Relaxed structures: amorphous Si94Ca6 oxynitride with 94% N

A learned potential made each cell by melting and quenching, and DFT then relaxed it at 0 K.

A cell of the glass, with its volume free (Ca3N52O3Si39), relaxed in r2SCAN+rVV10:
97
Lattice="10.4918 0 0 0 10.4918 0 0 0 10.4918" pbc="T T T"
N 3.858 0.185 0.079
N 4.144 5.879 0.071
Si 2.39 9.696 0.172
Si 10.432 9.47 0.27
N 7.604 1.877 0.548
N 9.311 0.154 0.649
Si 5.25 7.029 0.579
Si 6.18 2.902 0.821
Si 10.418 6.516 0.819
N 6.921 4.381 1.02
N 9.243 5.234 1.056
N 6.613 9.926 1.322
N 6.861 6.874 1.384
N 1.217 9.513 1.409
Si 7.941 0.49 1.594
Si 7.755 5.525 2.011
N 4.899 8.065 1.997
O 5.357 2.406 2.106
Si 6.706 8.408 2.135
N 0.492 6.946 2.338
Si 0.969 8.495 2.725
O 3.372 0.924 3.062
N 8.371 0.547 3.243
Si 4.148 2.412 3.182
Ca 0.977 4.833 3.23
Si 4.008 8.568 3.224
N 7.887 8.392 3.351
N 3.262 3.791 3.451
N 2.444 8.535 3.628
N 8.071 5.473 3.72
N 0.189 9.461 4.011
Si 8.951 9.375 4.339
N 4.839 9.462 4.4
Si 3.905 0.421 4.541
Si 7.941 7.053 4.482
Si 7.913 1.237 4.645
N 4.846 1.822 4.758
N 7.413 2.82 4.876
Si 8.439 4.278 5.033
Si 1.607 9.276 4.972
N 10.094 3.951 5.14
Si 3.3 4.066 5.116
N 6.398 7.177 5.182
N 9.177 7.796 5.363
N 2.041 5.257 5.503
N 2.57 0.088 5.622
Si 5.22 8.319 5.626
Si 5.863 2.813 5.721
N 8.123 10.41 5.686
N 4.936 4.319 5.835
N 4.149 7.02 5.93
N 2.383 2.931 6.049
Si 5.719 5.887 6.124
N 1.542 7.983 6.126
Si 0.926 3.981 6.189
N 7.519 5.027 6.294
Si 2.588 6.611 6.37
Si 10.358 7.922 6.562
Si 2.443 1.415 6.784
N 5.404 9.169 7.136
N 10.187 9.543 7.081
N 6.105 1.891 7.156
Si 8.516 9.947 7.353
Si 5.329 0.371 7.632
N 0.981 1.558 7.629
N 3.698 0.924 7.925
N 0.625 4.202 7.9
N 5.957 6.252 7.854
N 10.26 6.911 7.906
Si 7.393 5.151 7.952
Ca 2.917 8.937 7.961
N 2.515 6.283 8.108
N 7.894 8.485 8.125
Si 0.17 0.226 8.197
Si 6.228 7.982 8.297
N 8.977 0.707 8.48
Si 0.887 5.768 8.522
Ca 4.165 4.5 8.724
Si 6.514 2.174 8.826
Si 1.003 2.813 8.878
N 7.52 3.632 8.905
Si 9.004 7.432 8.981
N 6.214 0.403 9.099
N 8.22 5.946 9.206
N 1.02 10.112 9.527
Si 3.702 1.677 9.631
N 2.496 2.818 9.627
O 10.195 2.558 9.9
N 5.191 2.665 9.877
N 5.596 8.3 9.852
Si 2.736 6.629 9.977
Si 9.01 1.431 10.054
N 2.85 8.24 10.097
N 1.144 5.885 10.223
Si 8.146 4.638 10.293
Si 5.545 9.959 10.415
N 9.712 7.926 10.47

A cell of the glass, with its volume free (Ca2N52O4Si40), relaxed in r2SCAN+rVV10:
98
Lattice="10.5022 0 0 0 10.5022 0 0 0 10.5022" pbc="T T T"
N 1.787 8.942 0.006
Si 10.332 4.124 0.269
N 7.718 7.058 0.268
N 7.926 1.956 0.393
Si 2.826 5.211 0.418
Si 0.026 9.105 0.459
N 1.17 4.986 0.563
N 4.526 9.085 0.676
N 10.283 0.248 0.887
Si 3.167 8.074 0.982
N 5.589 0.732 1.179
N 6.423 3.657 1.319
Si 4.744 3.889 1.418
O 9.69 8.191 1.54
N 4.065 5.414 1.714
Si 8.076 7.774 1.775
Si 7.545 2.503 2.006
Si 5.489 9.669 1.99
N 8.977 3.443 2.256
N 7.133 9.17 2.308
Si 0.283 0.455 2.574
N 4.154 2.744 2.592
Si 5.216 1.414 2.685
N 3.001 7.599 2.685
N 7.917 6.497 2.904
N 1.388 9.803 2.963
N 1.03 2.208 3.063
Si 8.683 4.972 3.111
N 6.892 1.526 3.238
Si 3.722 6.03 3.222
N 4.662 10.448 3.421
Si 7.782 10.476 3.425
N 9.377 0.452 3.49
Si 2.694 2.846 3.547
Si 10.155 3.133 3.477
N 10.351 4.929 3.487
N 2.622 4.686 3.907
Si 2.048 8.591 3.856
N 7.382 4.474 4.205
Si 6.783 6.081 4.152
Si 1.164 5.5 4.332
N 5.078 6.306 4.253
N 1.342 7.195 4.687
Si 3.801 0.356 4.898
N 3.021 1.88 4.927
N 7.322 9.72 4.92
N 9.406 2.924 5.025
N 2.737 9.486 5.317
Ca 0.689 0.95 5.4
Si 7.827 3.541 5.587
N 7.075 6.764 5.719
N 0.854 5.106 6.04
Si 5.357 6.585 6.023
Si 8.477 9.69 6.123
N 4.998 0.371 6.206
Si 6.01 9.475 6.154
Si 0.799 6.835 6.298
Si 10.142 3.88 6.352
N 4.868 8.18 6.408
Ca 2.921 3.848 6.491
O 9.72 7.172 6.486
N 10.017 9.866 6.578
N 6.621 2.825 6.655
N 8.645 4.658 6.707
Si 8.34 6.328 6.786
Si 3.227 8.671 6.776
N 4.879 5.294 6.947
N 0.295 2.594 7.11
Si 5.529 1.581 7.308
N 7.301 9.574 7.329
N 1.992 7.433 7.376
Si 5.725 4.072 7.699
N 4.545 2.798 7.979
Si 10.113 10.108 8.246
N 7.937 6.831 8.354
N 3.252 9.214 8.436
N 1.044 0.49 8.621
Si 0.792 2.237 8.61
O 2.169 3.098 8.671
N 8.902 0.688 8.842
Si 7.356 10.484 8.78
N 5.866 0.732 8.859
Si 2.389 7.797 9.035
N 6.588 4.451 9.149
Si 3.55 2.639 9.358
N 9.877 8.731 9.363
Si 2.359 10.313 9.402
Si 8.247 8.075 9.49
Si 7.7 5.749 9.642
N 3.402 1.019 9.946
O 7.298 9.34 9.916
N 0.007 2.588 10.072
N 3.053 6.792 10.218
Si 4.895 0.209 10.263
N 8.769 4.586 10.278
Si 9.399 1.324 10.377
Si 7.374 3.499 10.352
N 3.831 3.829 10.47

A cell of the glass, with its volume free (Ca3N52O3Si39), relaxed in r2SCAN+rVV10:
97
Lattice="10.2456 0 0 0 10.2456 0 0 0 10.2456" pbc="T T T"
N 0.863 7.297 0.041
N 1.53 4.276 0.131
N 6.511 8.724 0.084
Ca 8.789 9.461 0.111
N 6.595 5.722 0.166
Si 7.593 2.33 0.646
Si 3.009 5.077 0.588
Si 2.983 0.158 0.69
N 9.427 2.689 0.743
N 4.346 4.024 0.675
N 3.055 8.596 1.047
Si 9.759 6.933 1.112
Si 6.073 9.735 1.32
Si 0.247 3.958 1.436
N 4.663 0.411 1.467
N 7.478 0.722 1.505
N 6.729 3.352 1.648
N 9.607 5.345 1.6
N 2.796 5.966 2.048
Si 5.157 3.58 2.104
N 9.212 8.121 2.186
N 2.388 0.819 2.265
Ca 7.474 5.594 2.472
Si 2.832 7.696 2.518
Si 3.982 1.088 2.85
O 6.14 8.989 2.826
N 0.846 3.221 2.889
N 9.919 0.495 3.005
Si 8.251 0.787 3.034
O 4.132 2.685 2.98
Si 1.105 1.5 3.129
N 5.21 4.851 3.269
Si 10.132 8.948 3.298
N 1.525 8.357 3.395
Si 3.624 5.482 3.466
N 3.87 7.146 3.938
N 7.7 3.916 4.3
Si 5.959 9.728 4.256
N 4.717 0.674 4.373
N 7.389 0.477 4.47
Si 1.295 3.587 4.535
Si 6.119 4.383 4.689
N 2.655 4.695 4.681
N 1.649 1.834 4.779
Si 1.396 8.27 5.111
N 10.026 8.902 5.07
Si 4.968 7.139 5.225
N 6.149 5.948 5.423
N 5.836 8.548 5.465
N 0.002 4.279 5.568
Si 4.826 1.8 5.738
Si 8.606 3.632 5.664
N 5.36 3.379 5.805
N 1.268 6.735 5.856
N 2.577 9.26 5.867
Si 2.154 0.762 6.064
Si 2.545 5.661 6.1
Si 7.571 0.825 6.212
N 8.792 2.002 6.263
N 8.751 6.806 6.257
Si 10.158 5.833 6.368
Si 9.151 8.514 6.491
Si 7.266 6.056 6.733
N 3.862 6.793 6.71
N 3.555 1.41 6.808
N 7.797 9.531 6.896
N 6.069 1.422 7.089
N 7.705 4.381 7.067
Si 6.321 8.677 7.149
N 0.903 0.607 7.161
Si 3.387 8.52 7.209
Si 9.873 1.672 7.549
Si 6.268 3.34 7.54
N 2.547 4.717 7.531
N 4.845 9.285 7.745
N 6.639 7.168 7.922
N 10.098 8.524 7.946
Si 4.515 0.682 8.055
Si 3.945 5.546 8.143
N 0.121 5.62 8.105
N 5.219 4.482 8.326
N 0.358 2.919 8.482
Si 0.987 9.769 8.502
Si 1.239 4.343 8.627
N 2.38 8.663 8.55
N 9.194 0.888 8.898
Si 10.105 7.127 8.902
N 6.831 2.947 9.379
Ca 8.617 4.62 9.442
O 3.751 0.816 9.459
N 3.419 6.268 9.603
Si 6.935 7.204 9.713
Si 0.095 1.736 9.838
N 8.704 7.106 9.875
Si 5.802 4.293 9.998
Si 2.5 7.696 9.956
N 1.248 0.386 10.068

A cell of the glass, with its volume free (Ca2N54O3Si41), relaxed in r2SCAN+rVV10:
100
Lattice="10.3711 0 0 0 10.3711 0 0 0 10.3711" pbc="T T T"
N 7.537 0.736 0.109
N 7.122 8.512 0.281
N 4.791 10.056 0.313
N 2.063 8.682 0.525
Si 3.843 8.688 0.501
Ca 4.003 1.753 0.7
N 6.62 5.853 0.731
N 1.771 2.032 0.782
Si 8.336 3.592 0.831
Si 8.778 8.443 0.757
N 1.22 6.407 0.866
Si 5.636 4.452 1.005
N 9.36 2.212 1.129
Si 0.299 4.977 1.124
Si 8.474 0.821 1.581
N 8.998 4.956 1.63
N 6.849 3.374 1.69
Si 2.101 7.535 1.848
N 9.284 9.73 1.821
Si 7.763 6.072 2.047
N 8.826 7.405 2.142
N 3.79 7.946 2.125
N 4.531 4.748 2.326
Si 1.564 2.613 2.359
N 0.868 4.196 2.563
N 7.523 1.027 3.01
N 3.201 2.345 2.995
Si 9.03 8.721 3.244
Si 7.187 2.722 3.25
O 1.43 7.4 3.321
N 6.705 6.072 3.389
Si 4.935 5.953 3.546
N 0.863 1.456 3.551
Si 4.263 3.564 3.63
Si 4.14 8.837 3.582
N 5.056 10.269 3.741
Si 10.012 4.37 3.81
N 8.745 3.131 3.901
O 5.743 2.886 4.035
N 2.607 9.7 4.02
Si 2.477 1.109 4.074
N 7.512 8.793 4.085
Si 6.75 10.318 4.061
N 4.958 7.534 4.396
Si 1.421 8.537 4.482
Si 10.019 2.104 4.635
O 9.526 5.782 4.558
Si 6.692 7.34 4.554
N 10.139 9.001 4.588
N 4.067 4.934 4.738
N 0.523 3.52 5.035
Si 4.762 0.559 5.349
N 3.434 1.747 5.437
N 6.47 0.557 5.671
N 9.681 1.147 6.006
N 7.255 6.466 5.961
N 1.965 7.939 6.014
Si 8.887 5.857 6.088
Si 9.85 9.793 6.114
Si 3.498 5.235 6.342
N 4.068 9.879 6.441
Si 0.608 3.969 6.617
N 1.709 5.313 6.595
Si 2.516 9.316 6.922
Si 3.112 2.367 7.022
N 9.206 4.363 6.982
Si 1.138 6.837 7.06
N 9.787 6.999 7.075
N 0.986 10.077 7.067
Si 7.255 0.276 7.177
N 8.531 9.392 7.197
Si 6.244 6.067 7.319
N 4.469 6.45 7.261
N 1.422 2.589 7.374
N 3.739 3.906 7.374
Si 0.346 1.267 7.499
N 6.358 4.331 7.597
N 7.645 1.828 7.79
Si 7.892 3.588 7.857
Si 4.528 10.306 8.081
N 4.242 1.673 8.191
Si 8.706 7.879 8.154
Si 5.045 3.412 8.398
N 6.163 9.984 8.358
N 7.154 6.985 8.495
Si 3.683 7.449 8.477
N 3.296 9.124 8.488
N 1.915 7.001 8.609
N 10.046 1.43 9.058
Si 8.353 1.729 9.353
Ca 2.522 4.689 9.525
N 8.092 3.443 9.552
N 9.691 8.027 9.68
N 4.594 7.349 9.91
N 4.809 3.807 10.031
Si 6.333 7.12 10.032
Si 1.033 7.634 9.967
N 0.427 4.093 10.074
Si 6.365 9.943 10.085
Si 0.353 2.41 10.356

A cell of the glass, with its volume free (Ca3N54O4Si41), relaxed in r2SCAN+rVV10:
102
Lattice="10.4495 0 0 0 10.4495 0 0 0 10.4495" pbc="T T T"
N 1.139 3.845 0.007
N 4.072 3.167 0.145
N 8.69 7.744 0.072
N 3.895 0.131 0.334
N 3.16 5.815 0.341
N 5.776 6.133 0.282
N 9.022 1.987 0.409
Si 3.503 7.587 0.369
Si 9.247 6.209 0.479
Si 9.9 3.478 0.583
Si 2.224 10.149 0.583
N 1.748 1.449 0.761
N 0.496 6.341 0.762
Si 5.351 9.754 0.791
N 2.131 8.393 0.872
Si 4.415 1.643 1.033
N 8.486 9.91 1.282
N 4.739 8.249 1.461
N 5.78 0.791 1.65
Si 8.718 8.188 1.847
Si 8.74 1.002 1.868
Si 5.889 6.989 1.881
Si 1.126 7.481 1.877
N 8.704 6.262 2.08
N 9.775 3.676 2.292
O 3.658 2.095 2.449
Si 2.115 1.483 2.474
N 7.09 8.165 2.46
N 10.315 8.435 2.608
N 2.128 10.232 2.631
Ca 3.496 4.612 2.766
N 10.146 0.89 2.892
N 7.731 1.727 3.077
Si 9.019 5.008 3.136
N 5.325 6.036 3.148
N 2.072 6.786 3.186
Si 6.128 1.184 3.287
Si 0.552 9.884 3.292
Si 10.243 2.491 3.511
N 1.5 2.554 3.696
Ca 3.801 8.642 3.965
Si 7.097 8.762 4.028
N 7.64 4.612 4.081
N 5.735 2.651 4.175
N 5.978 10.167 4.291
Si 7.614 2.835 4.436
N 10.223 5.343 4.402
Si 6.417 5.796 4.443
Si 1.081 6.306 4.384
O 8.31 9.647 4.777
N 9.355 2.93 4.892
N 1.009 9.553 4.943
N 3.38 4.079 5.064
N 6.939 7.386 5.051
Si 2.218 2.898 5.218
Si 4.924 3.478 5.421
Si 7.169 0.094 5.645
Si 10.059 4.229 5.746
N 5.712 5.003 5.848
N 2.884 1.438 5.913
N 7.403 1.737 5.973
N 1.347 6.717 6
Si 1.786 0.17 6.105
O 4.591 7.743 6.124
Si 1.18 8.406 6.229
N 1.019 3.422 6.341
Si 6.162 7.922 6.507
Ca 3.453 5.872 6.715
N 2.545 9.231 6.826
N 5.028 2.698 7.021
N 6.671 9.545 6.976
N 0.529 0.622 7.181
N 9.648 5.228 7.183
Si 6.718 2.428 7.383
Si 3.729 1.681 7.482
Si 6.196 5.19 7.488
Si 0.324 6.497 7.496
Si 0.751 2.271 7.624
N 0.08 8.217 7.556
N 6.578 6.877 7.838
N 7.329 3.979 7.861
N 4.398 0.228 8.142
N 2.365 2.321 8.447
N 9.669 2.648 8.375
Si 8.926 4.235 8.419
Si 3.214 9.397 8.427
Si 0.266 9.794 8.398
Si 6.105 10.348 8.412
N 4.812 5.267 8.58
O 1.419 5.969 8.619
N 7.026 1.369 8.681
Si 5.445 6.905 9.138
N 9.206 10.23 9.09
Si 8.716 1.434 9.244
N 4.029 7.986 9.182
N 1.758 9.844 9.302
N 6.446 9.429 9.858
Si 2.311 2.657 10.12
N 9.081 4.748 10.054
Si 4.54 4.851 10.223
Si 1.538 5.492 10.227
Si 8.202 9.31 10.166

A cell of the glass, with its volume free (Ca2N54O3Si41), relaxed in r2SCAN+rVV10:
100
Lattice="10.3304 0 0 0 10.3304 0 0 0 10.3304" pbc="T T T"
Si 4.47 7.437 0.203
N 4.047 9.09 0.169
O 8.614 1.177 0.419
Si 8.884 5.232 0.426
N 0.097 6.218 0.438
N 1.493 8.375 0.372
N 1.84 0.516 0.548
N 6.504 9.915 0.54
Si 2.753 2.069 0.632
Si 5.619 2.787 0.84
N 9.395 3.703 0.831
Si 9.315 7.578 0.812
N 4.813 4.329 0.861
N 4.391 1.538 1.053
Si 4.932 10.224 1.108
N 1.791 3.205 1.344
Si 8.517 2.37 1.529
Si 0.969 9.57 1.529
N 8.295 6.369 1.59
N 9.658 8.987 1.766
N 4.781 7.043 1.867
N 6.874 2.667 2.021
Si 0.352 3.504 2.112
Si 4.927 5.37 2.234
Ca 1.751 6.427 2.53
N 9.752 2.13 2.657
N 4.705 9.733 2.747
N 7.129 8.081 3.049
N 6.35 5.101 3.149
Si 5.402 8.167 3.068
N 1.821 9.446 3.085
N 0.321 4.814 3.172
O 3.595 5.153 3.24
Si 7.553 6.352 3.155
Si 8.612 9.036 3.207
Si 3.275 10.25 3.507
Si 6.56 3.377 3.597
N 8.163 0.226 3.776
Si 9.235 1.66 4.212
N 4.969 2.969 4.199
N 9.924 8.354 4.278
N 7.798 2.821 4.552
Si 3.751 4.164 4.573
N 4.74 7.864 4.623
Si 0.837 9.511 4.595
N 3.085 1.028 4.713
N 0.351 0.788 4.776
Si 0.589 4.374 4.76
N 8.19 6.341 4.786
N 2.153 3.544 4.92
Si 7.318 0.103 5.261
Si 4.535 1.731 5.335
Si 9.725 6.976 5.294
N 5.614 0.429 5.438
Si 1.362 2.031 5.435
N 10.057 3.045 5.493
N 4.656 5.146 5.735
N 0.578 5.835 5.654
N 7.038 8.83 5.831
Si 5.37 9.093 5.791
Si 4.321 6.814 5.99
N 1.711 9.256 6.041
N 8.303 1.054 6.232
Si 8.321 2.824 6.219
Si 7.592 7.276 6.162
N 2.794 6.823 6.68
N 4.235 2.705 6.791
N 9.114 7.496 6.822
Si 5.298 4.092 6.968
N 4.568 8.361 7.042
N 6.971 3.634 7.061
Si 1.474 5.891 7.138
Si 2.862 8.474 7.083
N 1.659 1.691 7.157
O 6.632 6.49 7.201
Si 1.296 0.025 7.35
Si 2.762 2.944 7.712
Si 8.74 0.661 7.812
N 1.874 4.418 7.817
N 10.093 9.925 7.997
N 8.873 2.395 8.213
Si 9.771 8.16 8.207
N 0.833 7.081 8.322
N 2.485 9.602 8.321
N 5.074 4.884 8.521
N 7.428 10.198 8.604
Si 7.52 3.365 8.689
Si 6.434 5.963 8.763
Ca 0.497 3.072 9.345
N 3.125 2.955 9.435
N 7.776 4.993 9.394
N 5.99 7.381 9.644
N 8.674 8.032 9.599
Si 7.08 8.78 9.619
N 6.477 2.402 9.716
Si 3.832 4.591 9.725
Si 1.449 6.849 9.896
Si 7.212 0.863 9.968
Si 2.529 9.547 9.968
N 3.13 6.25 10.091
